Relaxed surfaces of Sc5Si3 (P63/mcm)

Miller indices refer to the conventional cell with roughly a = 7.9 Å, c = 5.8 Å. A slab's termination, or an adsorbate's site, needn't be the most stable one. Unless it was free, the lattice is the bulk crystal's, which may come from another functional.

A (11-22) slab (50 Sc and 30 Si atoms), relaxed in r2SCAN:
80
Lattice="9.8109 0 0 0 13.6637 0 0 0 25.6328" pbc="T T F"
Si 0.223 0 7.747
Sc 4.793 1.636 7.851
Si 8.995 4.179 7.935
Si 8.995 9.485 7.935
Sc 4.793 12.027 7.851
Sc 1.316 2.469 7.979
Sc 1.316 11.195 7.979
Sc 6.308 4.531 8.061
Sc 6.308 9.133 8.061
Sc 8.982 6.832 8.256
Si 3.607 4.088 8.369
Sc 3.75 6.832 8.386
Si 3.607 9.576 8.369
Si 2.685 0 8.502
Sc 8.113 1.678 8.805
Sc 8.113 11.985 8.805
Si 6.426 6.832 9.567
Sc 1.504 5.117 9.881
Sc 1.504 8.547 9.881
Si 5.938 2.691 10.179
Si 5.938 10.973 10.179
Sc 3.14 2.152 10.439
Sc 3.14 11.512 10.439
Sc 0.633 0 10.527
Sc 5.79 0 10.542
Sc 7.99 4.58 10.518
Sc 7.99 9.083 10.518
Si 0.367 2.702 10.715
Si 0.367 10.962 10.715
Sc 4.809 5.143 11.045
Sc 4.809 8.521 11.045
Si 9.607 6.832 11.132
Si 3.434 0 12.198
Sc 8.185 1.665 12.248
Sc 8.185 11.998 12.248
Si 2.764 4.132 12.5
Si 2.764 9.531 12.5
Sc 2.479 6.832 12.695
Sc 4.905 2.357 12.816
Sc 0 4.572 12.816
Sc 0 9.092 12.816
Sc 4.905 11.306 12.816
Sc 7.332 6.832 12.938
Si 7.047 4.132 13.133
Si 7.047 9.531 13.133
Si 6.377 0 13.434
Sc 1.626 1.665 13.385
Sc 1.626 11.998 13.385
Si 0.204 6.832 14.501
Sc 5.002 5.143 14.588
Sc 5.002 8.521 14.588
Si 9.444 2.702 14.918
Si 9.444 10.962 14.918
Sc 4.021 0 15.09
Sc 9.178 0 15.106
Sc 1.821 4.58 15.115
Sc 1.821 9.083 15.115
Sc 6.67 2.152 15.194
Sc 6.67 11.512 15.194
Si 3.873 2.691 15.454
Si 3.873 10.973 15.454
Sc 8.307 5.117 15.752
Sc 8.307 8.547 15.752
Si 3.385 6.832 16.066
Sc 1.698 1.678 16.828
Sc 1.698 11.985 16.828
Si 7.125 0 17.131
Sc 6.06 6.832 17.247
Si 6.204 4.088 17.264
Si 6.204 9.576 17.264
Sc 0.829 6.832 17.377
Sc 3.503 4.531 17.572
Sc 3.503 9.133 17.572
Sc 8.495 2.469 17.654
Si 0.816 4.179 17.698
Si 0.816 9.485 17.698
Sc 8.495 11.195 17.654
Sc 5.018 1.636 17.782
Sc 5.018 12.027 17.782
Si 9.587 0 17.886

A (10-10) slab (20 Sc and 12 Si atoms), relaxed in r2SCAN with the first 12 atoms held:
32
Lattice="5.8328 0 0 0 7.8887 0 0 0 26.9099" pbc="T T F"
Si 1.458 2.389 11.589
Si 4.375 5.499 11.589
Sc 0 0 12.005
Sc 2.916 0 12.005
Sc 4.375 2.99 12.628
Sc 1.458 4.899 12.628
Si 4.375 0.834 14.282
Sc 1.458 2.035 14.282
Sc 4.375 5.854 14.282
Si 1.458 7.054 14.282
Sc 4.375 2.99 15.936
Sc 1.458 4.899 15.936
Sc 4.375 2.321 7.39
Sc 1.458 5.567 7.39
Si 1.458 2.938 7.509
Si 4.375 4.951 7.509
Sc 1.458 0.994 9.204
Sc 4.375 6.895 9.204
Sc 0 3.944 9.741
Sc 2.916 3.944 9.741
Si 4.375 1.529 10.026
Si 1.458 6.359 10.026
Sc 0 0 16.59
Sc 2.916 0 16.59
Si 1.458 2.404 16.937
Si 4.375 5.484 16.937
Si 4.375 1.52 18.617
Si 1.458 6.369 18.617
Sc 0 3.944 18.761
Sc 2.916 3.944 18.761
Sc 1.458 1.062 19.291
Sc 4.375 6.826 19.291

A (21-31) slab (50 Sc and 30 Si atoms), relaxed in r2SCAN:
80
Lattice="9.8109 0 0 3.7639 13.5702 0 0 0 26.0247" pbc="T T F"
Sc 6.541 2.929 7.779
Si 8.636 12.396 7.765
Sc 9.972 2.527 7.858
Sc 5.343 8.038 7.869
Si 11.011 5.018 8.216
Sc 2.493 0.056 8.323
Si 5.502 5.368 8.343
Sc 10.209 10.237 8.307
Sc 11.199 13.565 8.291
Si 8.15 8.222 8.374
Sc 3.381 3.457 8.554
Sc 8.263 5.311 8.58
Si 2.739 8.664 8.62
Sc 3.739 11.278 8.886
Si 4.985 1.087 8.978
Sc 6.844 10.496 9.025
Sc 10.237 7.144 9.779
Si 8.225 2.716 9.884
Sc 3.505 6.391 9.988
Si 4.6 9.109 10.363
Si 11.566 12.103 10.536
Sc 8.758 12.236 10.455
Sc 9.895 0.672 10.577
Si 8.882 9.448 10.628
Sc 10.818 4.009 10.681
Sc 5.924 4.166 10.739
Sc 6.802 7.433 10.703
Si 5.902 12.448 10.734
Sc 11.65 9.37 11.115
Sc 3.373 1.658 11.206
Sc 6.594 0.982 11.327
Si 8.509 5.452 11.449
Si 11.658 6.698 12.166
Sc 3.865 11.177 12.229
Sc 7.069 10.452 12.474
Sc 8.41 2.838 12.688
Sc 3.489 4.645 12.831
Si 1.418 2.563 12.941
Si 8.305 13.327 12.941
Sc 4.511 8.049 12.983
Sc 9.36 8.161 13.041
Si 8.689 0.076 13.084
Si 5.566 2.882 13.084
Sc 10.382 11.564 13.194
Sc 5.461 13.371 13.336
Sc 6.801 5.757 13.551
Sc 10.006 5.032 13.796
Si 12.023 9.511 13.859
Si 5.362 10.757 14.576
Sc 3.513 1.657 14.698
Sc 6.734 0.981 14.818
Sc 2.221 6.839 14.91
Si 7.969 3.761 15.291
Sc 7.069 8.777 15.321
Sc 7.947 12.043 15.286
Sc 12.864 12.2 15.343
Sc 10.023 1.967 15.448
Si 4.989 6.761 15.397
Si 2.305 4.107 15.489
Sc 5.113 3.973 15.569
Si 9.271 7.101 15.662
Sc 10.366 9.818 16.037
Si 5.646 13.493 16.14
Sc 3.634 9.065 16.245
Si 5.122 1.552 17.046
Sc 7.027 5.714 16.999
Sc 10.132 4.931 17.139
Si 11.132 7.545 17.404
Sc 5.608 10.898 17.445
Sc 10.49 12.753 17.471
Sc 2.672 2.644 17.734
Sc 7.614 2.583 17.701
Sc 3.662 5.973 17.718
Si 5.721 7.987 17.65
Si 8.368 10.841 17.681
Si 12.67 11.191 17.809
Sc 0.135 0.112 18.167
Sc 8.528 8.172 18.155
Sc 7.33 13.28 18.245
Si 5.235 3.813 18.26

A (10-12) slab (40 Sc and 24 Si atoms), relaxed in r2SCAN:
64
Lattice="7.8887 0 0 0 14.8565 0 0 0 25.0615" pbc="T T F"
Si 1.392 0.663 7.573
Si 2.553 8.091 7.573
Sc 0.154 2.973 8.016
Sc 3.79 10.402 8.016
Sc 4.943 7.27 8.083
Sc 6.89 14.698 8.083
Si 7.057 5.659 8.514
Si 4.776 13.088 8.514
Sc 1.965 5.803 8.73
Sc 1.979 13.231 8.73
Sc 3.802 0.944 8.794
Sc 0.142 8.372 8.794
Sc 4.946 4.219 9.41
Sc 6.887 11.647 9.41
Si 2.406 3.29 9.633
Si 1.539 10.718 9.633
Si 6.281 1.854 9.883
Si 5.552 9.282 9.883
Sc 0.949 0.964 10.536
Sc 2.995 8.392 10.536
Sc 7.848 4.147 10.754
Sc 3.985 11.575 10.754
Si 0.85 6.857 11.171
Sc 5.909 6.853 11.199
Si 3.095 14.285 11.171
Sc 5.924 14.281 11.199
Sc 3.992 2.065 11.611
Sc 7.841 9.494 11.611
Sc 2.983 5.322 11.843
Sc 0.962 12.75 11.843
Si 5.499 4.402 12.296
Si 6.334 11.83 12.296
Si 1.554 3.027 12.765
Si 2.39 10.455 12.765
Sc 6.927 2.107 13.218
Sc 4.906 9.535 13.218
Sc 0.048 5.363 13.45
Sc 3.896 12.791 13.45
Sc 1.965 0.575 13.862
Si 4.794 0.572 13.89
Sc 1.979 8.004 13.862
Si 7.039 8 13.89
Sc 3.903 3.282 14.307
Sc 0.041 10.71 14.307
Sc 4.893 6.465 14.526
Sc 6.94 13.893 14.526
Si 2.337 5.574 15.178
Si 1.607 13.003 15.178
Si 6.35 4.139 15.429
Si 5.483 11.567 15.429
Sc 1.001 3.209 15.652
Sc 2.943 10.637 15.652
Sc 5.909 1.625 16.331
Sc 7.746 6.485 16.267
Sc 5.924 9.053 16.331
Sc 4.087 13.913 16.267
Si 3.113 1.769 16.547
Si 0.831 9.197 16.547
Sc 0.999 0.158 16.979
Sc 4.099 4.455 17.046
Sc 2.946 7.586 16.979
Sc 7.734 11.883 17.046
Si 5.336 6.766 17.488
Si 6.497 14.194 17.488

A (22-41) slab (60 Sc and 36 Si atoms), relaxed in r2SCAN:
96
Lattice="13.6637 0 0 6.8318 12.3144 0 0 0 26.1096" pbc="T T F"
Sc 11.339 0.99 7.825
Si 16.343 9.258 7.802
Si 10.875 9.416 7.871
Sc 13.628 8.945 7.969
Sc 15.329 11.84 7.961
Sc 11.808 12.019 8.073
Si 13.653 6.004 8.28
Sc 15.726 3.904 8.391
Sc 11.575 4.038 8.453
Si 13.595 2.175 8.611
Sc 5.106 8.54 8.88
Sc 8.521 8.573 8.945
Si 17.673 11.051 9.104
Sc 6.846 11.636 9.139
Si 9.476 2.253 9.237
Sc 16.055 6.82 9.241
Sc 11.25 6.892 9.224
Si 4.249 2.276 9.314
Si 9.63 11.096 9.282
Sc 6.84 1.967 9.827
Sc 5.073 5.102 9.76
Sc 8.613 5.161 9.798
Si 13.653 11.325 9.95
Si 13.659 7.604 10.42
Sc 15.721 9.505 10.439
Sc 11.618 9.491 10.492
Sc 1.788 1.696 10.615
Sc 12.015 1.81 10.805
Sc 13.676 4.763 10.801
Sc 9.225 0.033 11.093
Si 2.69 4.592 11.051
Si 10.99 4.666 11.117
Sc 11.342 12.311 11.21
Si 9.528 7.671 11.292
Si 17.798 7.697 11.254
Sc 6.827 7.523 11.575
Sc 18.774 10.572 11.6
Si 6.848 4.513 11.735
Sc 8.517 10.558 11.665
Sc 4.626 2.776 12.106
Sc 9.07 2.777 12.097
Si 6.869 1.051 12.433
Sc 12.019 7.211 12.638
Sc 15.308 7.175 12.589
Sc 13.657 10.418 12.827
Sc 4.496 5.532 13.02
Si 16.362 10.203 13.018
Si 10.965 0.848 13.091
Si 2.69 0.903 13.054
Sc 9.168 5.519 13.09
Si 10.974 10.148 13.056
Sc 13.671 0.633 13.282
Sc 15.308 3.84 13.471
Sc 12.02 3.876 13.521
Si 6.795 10 13.676
Sc 4.594 8.274 14.013
Sc 9.038 8.275 14.004
Sc 5.146 0.493 14.444
Si 6.816 6.538 14.374
Sc 8.553 0.479 14.509
Sc 6.837 3.528 14.534
Si 4.136 3.38 14.817
Si 9.53 3.354 14.855
Sc 9.153 11.055 14.899
Si 16.337 6.385 14.993
Sc 18.103 11.018 15.016
Si 10.974 6.459 15.059
Sc 13.652 6.288 15.309
Sc 15.312 9.241 15.305
Sc 11.876 9.355 15.495
Sc 2.045 1.56 15.617
Sc 11.606 1.546 15.671
Si 13.669 3.447 15.69
Si 6.843 12.041 16.16
Sc 5.051 5.89 16.311
Sc 8.591 5.949 16.35
Sc 6.824 9.084 16.283
Si 9.415 8.775 16.795
Si 10.866 12.27 16.828
Sc 2.414 4.159 16.886
Sc 11.272 4.231 16.869
Si 17.851 8.798 16.873
Si 9.654 0 17.005
Sc 13.649 11.729 16.971
Sc 5.143 2.478 17.164
Sc 8.557 2.511 17.23
Si 13.733 8.876 17.499
Sc 15.752 7.013 17.657
Sc 11.602 7.147 17.719
Si 13.674 5.047 17.83
Sc 8.688 11.347 18.037
Sc 13.7 2.106 18.14
Sc 18.83 11.526 18.148
Si 2.789 1.635 18.238
Si 10.984 1.793 18.307
Sc 15.989 10.061 18.284

A (21-32) slab (60 Sc and 36 Si atoms), relaxed in r2SCAN:
96
Lattice="9.8109 0 0 2.8754 16.5735 0 0 0 26.9088" pbc="T T F"
Si 4.323 11.897 7.607
Sc 5.44 6.936 7.952
Sc 4.993 1.654 8.208
Sc 6.276 10.103 8.203
Si 8.008 15.526 8.23
Sc 3.019 9.654 8.297
Sc 6.243 13.538 8.259
Si 7.448 2.617 8.519
Si 5.623 4.34 8.797
Sc 8.317 5.146 8.848
Sc 9.548 13.305 8.88
Si 7.746 7.903 9.019
Sc 2.977 14.015 9.073
Sc 9.523 9.954 9.443
Si 1.091 4.884 9.533
Sc 2.497 0.04 9.6
Sc 7.289 0.101 9.646
Si 11.591 11.67 9.815
Si 7.516 11.866 10.044
Sc 9.665 2.476 10.105
Sc 3.306 3.386 10.116
Si 4.75 8.645 10.131
Sc 2.897 6.696 10.207
Sc 4.697 11.472 10.31
Si 4.981 14.258 10.848
Sc 6.269 6.293 10.863
Sc 7.813 14.641 10.9
Si 4.698 0.952 10.964
Sc 9.585 7.212 11.043
Sc 6.464 3.018 11.13
Si 10.6 14.471 11.207
Sc 2.122 9.601 11.54
Sc 7.055 9.593 11.531
Si 8.492 4.733 11.717
Si 1.733 1.672 11.934
Sc 12.599 16.197 11.894
Sc 9.418 11.972 12.015
Si 4.18 5.048 12.19
Sc 2.891 12.833 12.152
Sc 1.455 4.431 12.268
Sc 6.056 15.997 12.798
Si 1.821 7.228 12.861
Sc 4.634 7.761 12.869
Si 4.403 10.577 12.933
Sc 6.443 0.301 12.953
Sc 6.136 12.675 13.064
Si 7.393 7.514 13.227
Sc 3.969 2.649 13.446
Sc 8.717 2.66 13.463
Si 8.169 14.369 13.681
Sc 9.426 9.207 13.845
Sc 6.243 5.008 13.955
Si 11.159 11.306 13.975
Sc 10.927 14.121 14.04
Si 3.929 14.654 14.048
Sc 9.505 5.885 14.111
Sc 1.421 0.878 14.641
Si 8.506 0.261 14.718
Sc 2.859 9.049 14.757
Sc 6.143 9.91 14.894
Si 1.143 3.636 14.975
Sc 2.963 5.686 15.015
Si 4.195 0.575 15.192
Sc 3.628 12.281 15.369
Sc 8.507 12.289 15.377
Si 4.961 7.411 15.702
Sc 6.222 2.291 15.779
Si 7.988 4.357 15.945
Sc 5.976 14.671 15.866
Sc 7.749 7.241 16.009
Sc 9.293 15.589 16.045
Si 10.581 7.625 16.061
Sc 10.865 10.411 16.598
Sc 2.854 15.187 16.702
Sc 9.38 1.923 16.793
Sc 3.021 2.832 16.803
Si 10.812 13.237 16.778
Si 8.046 10.016 16.865
Si 3.971 10.212 17.093
Sc 5.397 5.208 17.263
Sc 10.19 5.269 17.308
Si 1.785 0.424 17.376
Sc 6.039 11.928 17.466
Sc 2.774 7.867 17.835
Si 7.816 13.979 17.889
Sc 6.014 8.577 18.028
Sc 4.369 0.162 18.06
Si 7.063 0.969 18.112
Si 5.238 2.692 18.39
Sc 9.319 8.344 18.649
Sc 2.732 12.228 18.612
Sc 7.693 3.655 18.7
Si 7.554 6.357 18.679
Sc 9.286 11.779 18.706
Sc 10.121 14.946 18.957
Si 11.238 9.985 19.302

A (11-21) slab (40 Sc and 24 Si atoms), relaxed in r2SCAN with the first 23 atoms held:
64
Lattice="9.8109 0 0 0.2961 9.8064 0 0 0 27.1268" pbc="T T F"
Sc 3.369 3.268 11.612
Si 5.101 1.197 11.906
Si 1.35 5.063 11.906
Si 5.585 5.419 12.251
Sc 8.373 4.951 12.377
Sc 5.202 8.22 12.377
Si 7.99 7.752 12.503
Si 8.177 2.168 12.848
Si 2.413 8.108 12.848
Sc 0.099 0.096 13.142
Sc 6.639 0.096 14.011
Sc 3.369 0.964 13.985
Sc 1.065 3.338 13.985
Sc 5.87 3.391 14.037
Sc 3.567 5.765 14.037
Sc 0.296 6.633 14.011
Sc 6.836 6.633 14.879
Si 8.569 4.562 15.173
Si 4.818 8.428 15.173
Si 9.053 8.783 15.519
Sc 8.373 1.778 15.644
Sc 2.03 8.316 15.644
Si 1.35 1.31 15.77
Sc 9.585 3.059 7.56
Sc 9.158 6.513 7.596
Sc 6.787 8.957 7.596
Sc 3.347 9.488 7.56
Sc 6.768 4.252 7.663
Sc 4.454 6.636 7.663
Si 7.491 1.633 8.5
Si 1.858 7.438 8.5
Sc 9.969 9.672 8.52
Si 1.922 1.864 8.757
Sc 4.708 1.704 9.105
Sc 1.846 4.655 9.105
Si 4.66 4.521 9.27
Si 8.812 4.781 9.604
Si 5.044 8.663 9.604
Sc 6.783 6.581 9.947
Sc 6.671 3.242 10.726
Sc 3.442 6.57 10.726
Sc 10.008 7.347 10.722
Sc 7.646 9.782 10.722
Sc 2.421 0.026 10.773
Sc 0.099 2.419 10.773
Si 5.633 1.658 16.14
Si 1.827 5.581 16.14
Sc 3.625 3.517 16.345
Sc 6.811 4.24 17.176
Sc 9.169 6.572 17.246
Sc 4.444 6.68 17.176
Sc 6.846 8.967 17.246
Sc 3.422 0.426 17.317
Sc 0.529 3.408 17.317
Sc 0.072 0.07 18.093
Si 8.221 2.258 18.551
Si 2.505 8.149 18.551
Si 2.892 2.806 18.865
Si 4.621 4.484 18.874
Sc 5.528 1.848 18.999
Sc 2.014 5.47 18.999
Si 8.804 4.659 19.15
Si 4.923 8.66 19.15
Sc 6.564 6.369 19.498

A (20-21) slab (40 Sc and 24 Si atoms), relaxed in r2SCAN:
64
Lattice="7.8887 0 0 3.9444 13.5189 0 0 0 26.4639" pbc="T T F"
Si 9.663 12.212 7.83
Sc 4.343 13.033 7.868
Sc 4.886 1.315 8.11
Sc 5.917 4.854 8.188
Si 8.552 4.944 8.339
Sc 4.846 8.214 8.434
Sc 8.057 9.467 8.503
Si 5.615 10.782 8.597
Si 2.368 1.06 9.071
Sc 7.772 2.329 9.197
Si 7.173 6.979 9.385
Sc 2.912 3.918 9.479
Sc 9.939 7.148 9.559
Sc 10.903 10.578 9.618
Sc 7.702 12.195 9.665
Si 10.287 13.416 9.943
Si 5.462 3.392 10.383
Sc 7.977 4.712 10.94
Sc 4.93 6.37 10.986
Sc 5.875 9.808 11.097
Si 8.705 9.874 11.107
Sc 4.907 13.135 11.114
Sc 4.077 1.097 11.317
Si 1.574 2.433 11.496
Si 2.385 5.995 11.985
Sc 7.812 7.397 12.129
Sc 3.006 8.852 12.377
Sc 6.933 2.154 12.549
Si 7.076 12.17 12.454
Sc 9.929 12.217 12.501
Sc 3.813 3.708 12.654
Si 6.311 5.121 13.094
Si 5.522 8.398 13.37
Sc 8.02 9.811 13.81
Sc 4.9 11.365 13.915
Sc 1.904 1.302 13.963
Si 4.757 1.349 14.01
Sc 8.827 4.667 14.087
Sc 4.021 6.122 14.335
Si 9.448 7.524 14.479
Si 10.259 11.086 14.968
Sc 7.756 12.422 15.147
Sc 6.927 0.384 15.35
Si 3.128 3.645 15.357
Sc 5.958 3.711 15.367
Sc 6.903 7.149 15.478
Sc 3.856 8.807 15.524
Si 6.372 10.126 16.08
Si 1.546 0.103 16.521
Sc 4.132 1.324 16.799
Sc 0.93 2.941 16.846
Sc 1.894 6.371 16.905
Sc 8.921 9.601 16.985
Si 4.66 6.54 17.078
Sc 4.061 11.19 17.266
Si 9.465 12.458 17.393
Si 6.218 2.737 17.867
Sc 3.776 4.052 17.96
Sc 6.987 5.305 18.03
Si 3.281 8.575 18.125
Sc 5.916 8.665 18.276
Sc 6.947 12.204 18.354
Sc 7.49 0.486 18.596
Si 2.17 1.307 18.634
